Relaxed structures: MoS2 on BiTeBr

In the stack, the two sheets are strained by up to about 3% to share a cell.

The stack (Bi4Br4Mo7S14Te4), relaxed in r2SCAN+rVV10:
33
Lattice="8.4796 0 0 -4.2398 7.3435 0 0 0 24.0679" pbc="T T F"
Te 2.12 1.224 6.981
Te 6.359 1.224 6.982
Te -0.001 4.895 6.981
Te 4.241 4.897 6.981
Bi 4.239 0 8.75
Bi -2.119 3.673 8.749
Bi 2.119 3.672 8.751
Bi -4.239 7.342 8.752
Br 4.234 2.444 10.584
Br 0.005 2.453 10.602
Br -2.122 6.121 10.605
Br 2.123 6.117 10.603
S 2.129 0.524 13.962
S 7.573 1.564 13.968
S 4.552 2.619 13.983
S 1.524 3.668 13.959
S -1.506 4.713 13.964
S 3.945 5.764 13.961
S 0.911 6.818 13.966
Mo 0.311 0.169 15.51
Mo 5.761 1.217 15.519
Mo 2.732 2.269 15.514
Mo -0.295 3.316 15.509
Mo 5.157 4.368 15.515
Mo 2.127 5.416 15.508
Mo -0.902 6.465 15.51
S 2.127 0.519 17.057
S -0.899 1.568 17.058
S 4.549 2.618 17.063
S 1.521 3.669 17.056
S -1.505 4.715 17.057
S 3.943 5.767 17.057
S 0.914 6.812 17.06
